Relaxed structures from a DFT study of CCCHCHCHCHCHCO adsorbed on Cu(111)

They can include metastable forms and reference structures, such as a clean host or a free molecule. Learned potentials proposed many of the starting structures, and made any amorphous part.

A slab (C8Cu64H5O), relaxed in rev-vdW-DF2 with the first 32 atoms held:
78
Lattice="10.2041 0 0 -5.102 8.837 0 0 0 22.5" pbc="T T F"
Cu 1.276 0.736 6
Cu 3.826 0.736 6
Cu 6.378 0.736 6
Cu 8.929 0.736 6
Cu 0 2.946 6
Cu 2.551 2.946 6
Cu 5.102 2.946 6
Cu 7.653 2.946 6
Cu -1.276 5.155 6
Cu 1.275 5.155 6
Cu 3.826 5.155 6
Cu 6.378 5.155 6
Cu -2.551 7.364 6
Cu 0 7.364 6
Cu 2.551 7.364 6
Cu 5.102 7.364 6
Cu 0 0 8.083
Cu 2.551 0 8.083
Cu 5.102 0 8.083
Cu 7.653 0 8.083
Cu -1.276 2.209 8.083
Cu 1.275 2.209 8.083
Cu 3.826 2.209 8.083
Cu 6.378 2.209 8.083
Cu -2.551 4.418 8.083
Cu 0 4.418 8.083
Cu 2.551 4.418 8.083
Cu 5.102 4.418 8.083
Cu -3.827 6.628 8.083
Cu -1.276 6.628 8.083
Cu 1.276 6.628 8.083
Cu 3.826 6.628 8.083
Cu 2.512 1.486 10.145
Cu 3.792 3.7 10.12
Cu 6.36 3.699 10.123
Cu -2.57 5.894 10.123
Cu 5.077 5.911 10.123
Cu -3.861 8.141 10.133
Cu -0.03 1.493 10.163
Cu 5.068 1.478 10.175
Cu 7.616 1.479 10.176
Cu -1.27 3.673 10.177
Cu 1.228 3.731 10.195
Cu -0.019 5.904 10.154
Cu 2.511 5.91 10.155
Cu -1.299 8.125 10.164
Cu 1.243 8.127 10.175
Cu 3.781 8.128 10.179
Cu 2.557 3.018 12.142
Cu -2.63 7.336 12.14
Cu 1.223 0.713 12.217
Cu 3.756 0.779 12.246
Cu 8.831 0.765 12.226
Cu 5.076 3.019 12.159
Cu 7.592 3.006 12.18
Cu -1.337 5.142 12.186
Cu 3.825 5.179 12.177
Cu 6.341 5.177 12.207
Cu -0.136 7.374 12.195
Cu 2.564 7.383 12.232
Cu 5.072 7.351 12.165
Cu 6.319 0.808 12.287
Cu 0.03 2.976 12.351
Cu 1.242 5.156 12.366
C 1.193 6.609 13.627
C 0.114 1.686 13.909
C 1.103 7.795 14.092
O 9.131 1.309 14.216
H 2.773 2.552 14.297
C 1.254 1.002 14.422
C 2.603 1.462 14.353
C 3.725 0.623 14.495
C 6.211 0.281 14.584
H -1.559 8.386 14.622
C 5.065 1.084 14.664
H 7.166 0.679 14.938
H 5.222 2.138 14.917
H 1.051 0.08 14.983

A slab (C8Cu64H5O), relaxed in rev-vdW-DF2 with the first 32 atoms held:
78
Lattice="10.2041 0 0 -5.102 8.837 0 0 0 22.5" pbc="T T F"
Cu 1.276 0.736 6
Cu 3.826 0.736 6
Cu 6.378 0.736 6
Cu 8.929 0.736 6
Cu 0 2.946 6
Cu 2.551 2.946 6
Cu 5.102 2.946 6
Cu 7.653 2.946 6
Cu -1.276 5.155 6
Cu 1.275 5.155 6
Cu 3.826 5.155 6
Cu 6.378 5.155 6
Cu -2.551 7.364 6
Cu 0 7.364 6
Cu 2.551 7.364 6
Cu 5.102 7.364 6
Cu 0 0 8.083
Cu 2.551 0 8.083
Cu 5.102 0 8.083
Cu 7.653 0 8.083
Cu -1.276 2.209 8.083
Cu 1.275 2.209 8.083
Cu 3.826 2.209 8.083
Cu 6.378 2.209 8.083
Cu -2.551 4.418 8.083
Cu 0 4.418 8.083
Cu 2.551 4.418 8.083
Cu 5.102 4.418 8.083
Cu -3.827 6.628 8.083
Cu -1.276 6.628 8.083
Cu 1.276 6.628 8.083
Cu 3.826 6.628 8.083
Cu 5.073 1.501 10.149
Cu 7.631 1.495 10.141
Cu 5.089 5.903 10.129
Cu -3.846 8.116 10.126
Cu -1.298 8.105 10.116
Cu 1.248 8.105 10.11
Cu 3.808 8.11 10.119
Cu -0.031 1.513 10.163
Cu 2.52 1.508 10.165
Cu -1.308 3.708 10.178
Cu 1.248 3.704 10.22
Cu 3.788 3.692 10.168
Cu 6.357 3.698 10.172
Cu -2.577 5.887 10.198
Cu -0.021 5.884 10.176
Cu 2.522 5.883 10.165
Cu 1.227 0.738 12.194
Cu 3.779 0.718 12.177
Cu 6.33 0.707 12.167
Cu 8.893 0.704 12.175
Cu 5.063 2.877 12.21
Cu 7.579 2.877 12.207
Cu 3.803 5.236 12.181
Cu -2.582 7.42 12.18
Cu -0.031 7.418 12.169
Cu 2.521 7.417 12.15
Cu 5.079 7.426 12.173
Cu -0.07 2.946 12.288
Cu 2.479 2.9 12.306
Cu -1.309 5.223 12.291
Cu 1.278 5.225 12.306
Cu 6.377 5.247 12.28
C 5.219 4.497 13.592
C -1.123 3.609 13.897
C 4.295 3.788 14.102
O 8.077 2.889 14.211
C -0.897 4.891 14.479
C 1.64 5.018 14.489
C 0.353 5.583 14.512
C 3.198 3.073 14.625
H 2.482 5.708 14.608
C 1.923 3.623 14.686
H 0.302 6.655 14.735
H 3.367 2.056 14.987
H 1.101 2.973 14.998
H -1.721 5.302 15.077

A slab (C8Cu64H5O), relaxed in rev-vdW-DF2 with the first 32 atoms held:
78
Lattice="10.2041 0 0 -5.102 8.837 0 0 0 22.5" pbc="T T F"
Cu 1.276 0.736 6
Cu 3.826 0.736 6
Cu 6.378 0.736 6
Cu 8.929 0.736 6
Cu 0 2.946 6
Cu 2.551 2.946 6
Cu 5.102 2.946 6
Cu 7.653 2.946 6
Cu -1.276 5.155 6
Cu 1.275 5.155 6
Cu 3.826 5.155 6
Cu 6.378 5.155 6
Cu -2.551 7.364 6
Cu 0 7.364 6
Cu 2.551 7.364 6
Cu 5.102 7.364 6
Cu 0 0 8.083
Cu 2.551 0 8.083
Cu 5.102 0 8.083
Cu 7.653 0 8.083
Cu -1.276 2.209 8.083
Cu 1.275 2.209 8.083
Cu 3.826 2.209 8.083
Cu 6.378 2.209 8.083
Cu -2.551 4.418 8.083
Cu 0 4.418 8.083
Cu 2.551 4.418 8.083
Cu 5.102 4.418 8.083
Cu -3.827 6.628 8.083
Cu -1.276 6.628 8.083
Cu 1.276 6.628 8.083
Cu 3.826 6.628 8.083
Cu -0.031 1.487 10.135
Cu 2.53 1.491 10.129
Cu 5.079 1.49 10.132
Cu 7.606 1.494 10.144
Cu 1.25 3.703 10.131
Cu -2.574 5.912 10.134
Cu -0.025 5.904 10.128
Cu 1.254 8.101 10.136
Cu -1.33 3.685 10.173
Cu 3.818 3.707 10.192
Cu 6.351 3.675 10.201
Cu 2.541 5.918 10.201
Cu 5.071 5.892 10.155
Cu -3.848 8.102 10.156
Cu -1.324 8.104 10.173
Cu 3.8 8.106 10.168
Cu 8.911 0.801 12.15
Cu 6.27 0.707 12.172
Cu 1.242 0.797 12.176
Cu 3.765 0.758 12.162
Cu -0.011 2.983 12.202
Cu 2.48 2.955 12.186
Cu 6.394 5.132 12.154
Cu -1.272 5.17 12.178
Cu 1.216 5.173 12.204
Cu -0.059 7.353 12.179
Cu 5.054 7.437 12.203
Cu 5.029 2.929 12.268
Cu 7.665 2.963 12.348
Cu 3.741 5.163 12.302
Cu -2.541 7.433 12.338
Cu 2.493 7.364 12.29
C -3.762 6.682 13.597
C 7.319 0.727 13.825
C 5.452 5.988 14.016
O 2.758 8.476 14.207
C 7.583 2.014 14.433
C 5.222 2.882 14.457
C 6.638 3.071 14.492
C 4.342 5.296 14.539
H 4.872 1.86 14.624
C 4.236 3.897 14.648
H 7.012 4.05 14.809
H 8.514 2.116 15.004
H 3.255 3.533 14.968
H 3.535 5.907 14.957

A slab (C8Cu64H5O), relaxed in rev-vdW-DF2 with the first 32 atoms held:
78
Lattice="10.2041 0 0 -5.102 8.837 0 0 0 22.5" pbc="T T F"
Cu 1.276 0.736 6
Cu 3.826 0.736 6
Cu 6.378 0.736 6
Cu 8.929 0.736 6
Cu 0 2.946 6
Cu 2.551 2.946 6
Cu 5.102 2.946 6
Cu 7.653 2.946 6
Cu -1.276 5.155 6
Cu 1.275 5.155 6
Cu 3.826 5.155 6
Cu 6.378 5.155 6
Cu -2.551 7.364 6
Cu 0 7.364 6
Cu 2.551 7.364 6
Cu 5.102 7.364 6
Cu 0 0 8.083
Cu 2.551 0 8.083
Cu 5.102 0 8.083
Cu 7.653 0 8.083
Cu -1.276 2.209 8.083
Cu 1.275 2.209 8.083
Cu 3.826 2.209 8.083
Cu 6.378 2.209 8.083
Cu -2.551 4.418 8.083
Cu 0 4.418 8.083
Cu 2.551 4.418 8.083
Cu 5.102 4.418 8.083
Cu -3.827 6.628 8.083
Cu -1.276 6.628 8.083
Cu 1.276 6.628 8.083
Cu 3.826 6.628 8.083
Cu 7.648 1.482 10.131
Cu 1.25 3.701 10.128
Cu 3.796 3.703 10.14
Cu 6.354 3.681 10.119
Cu -2.566 5.903 10.142
Cu 5.074 5.896 10.125
Cu -0.028 1.479 10.174
Cu 2.521 1.474 10.189
Cu 5.056 1.478 10.158
Cu -1.301 3.736 10.18
Cu -0.031 5.918 10.162
Cu 2.528 5.939 10.179
Cu -3.856 8.121 10.175
Cu -1.299 8.132 10.159
Cu 1.247 8.106 10.17
Cu 3.8 8.128 10.162
Cu 6.345 5.108 12.148
Cu 5.088 7.3 12.146
Cu 6.337 0.812 12.163
Cu -0.019 3 12.174
Cu 2.511 2.997 12.192
Cu 5.071 2.977 12.193
Cu 7.617 2.974 12.173
Cu 3.788 5.135 12.205
Cu 1.261 5.169 12.187
Cu -2.63 7.361 12.157
Cu 0.021 7.412 12.231
Cu 1.238 0.782 12.276
Cu 3.815 0.812 12.306
Cu 8.881 0.804 12.252
Cu 2.474 7.434 12.316
Cu -1.304 5.133 12.374
C -1.329 6.596 13.624
C 3.568 7.867 13.909
O 4.42 6.948 14.146
C -1.364 7.795 14.065
C 8.835 0.364 14.455
H -3.948 8.039 14.506
C 1.154 0.292 14.563
C 3.644 0.272 14.576
H 7.938 0.956 14.645
C -0.098 0.934 14.705
C 2.407 0.923 14.75
H 4.553 0.746 14.956
H -0.092 2.002 14.959
H 2.435 1.97 15.074

A slab (C8Cu64H5O), relaxed in rev-vdW-DF2 with the first 32 atoms held:
78
Lattice="10.2041 0 0 -5.102 8.837 0 0 0 22.5" pbc="T T F"
Cu 1.276 0.736 6
Cu 3.826 0.736 6
Cu 6.378 0.736 6
Cu 8.929 0.736 6
Cu 0 2.946 6
Cu 2.551 2.946 6
Cu 5.102 2.946 6
Cu 7.653 2.946 6
Cu -1.276 5.155 6
Cu 1.275 5.155 6
Cu 3.826 5.155 6
Cu 6.378 5.155 6
Cu -2.551 7.364 6
Cu 0 7.364 6
Cu 2.551 7.364 6
Cu 5.102 7.364 6
Cu 0 0 8.083
Cu 2.551 0 8.083
Cu 5.102 0 8.083
Cu 7.653 0 8.083
Cu -1.276 2.209 8.083
Cu 1.275 2.209 8.083
Cu 3.826 2.209 8.083
Cu 6.378 2.209 8.083
Cu -2.551 4.418 8.083
Cu 0 4.418 8.083
Cu 2.551 4.418 8.083
Cu 5.102 4.418 8.083
Cu -3.827 6.628 8.083
Cu -1.276 6.628 8.083
Cu 1.276 6.628 8.083
Cu 3.826 6.628 8.083
Cu 7.626 1.479 10.13
Cu -1.306 3.696 10.129
Cu 1.251 3.69 10.141
Cu 6.339 3.688 10.128
Cu -0.033 5.916 10.12
Cu 5.068 5.902 10.137
Cu 1.244 8.117 10.132
Cu 3.802 8.114 10.137
Cu 0.001 1.47 10.169
Cu 2.529 1.488 10.194
Cu 5.052 1.499 10.196
Cu 3.786 3.695 10.174
Cu -2.594 5.914 10.159
Cu 2.547 5.895 10.173
Cu -3.836 8.116 10.18
Cu -1.315 8.131 10.181
Cu 8.887 0.747 12.21
Cu 6.364 0.753 12.187
Cu 7.636 2.936 12.162
Cu -0.084 2.972 12.186
Cu 2.44 3.032 12.209
Cu -1.285 5.158 12.168
Cu 1.212 5.213 12.181
Cu 6.369 5.188 12.154
Cu -0.002 7.378 12.185
Cu 2.509 7.401 12.21
Cu 5.034 7.397 12.16
Cu 1.224 0.696 12.317
Cu 3.833 0.757 12.31
Cu 5.064 2.958 12.251
Cu 3.735 5.206 12.317
Cu -2.553 7.324 12.279
C 5.014 4.502 13.606
C 2.25 1.367 13.892
O 2.014 2.597 14.168
C 6.003 4.625 14.389
C 3.349 0.695 14.517
H -3.589 7.356 14.514
C -2.531 7.104 14.648
C -1.587 8.137 14.711
H 4.034 1.348 15.074
H -0.59 7.842 15.067
C 7.16 4.705 15.166
C -2.213 5.806 15.161
H -1.233 5.691 15.636
H 7.463 3.812 15.721
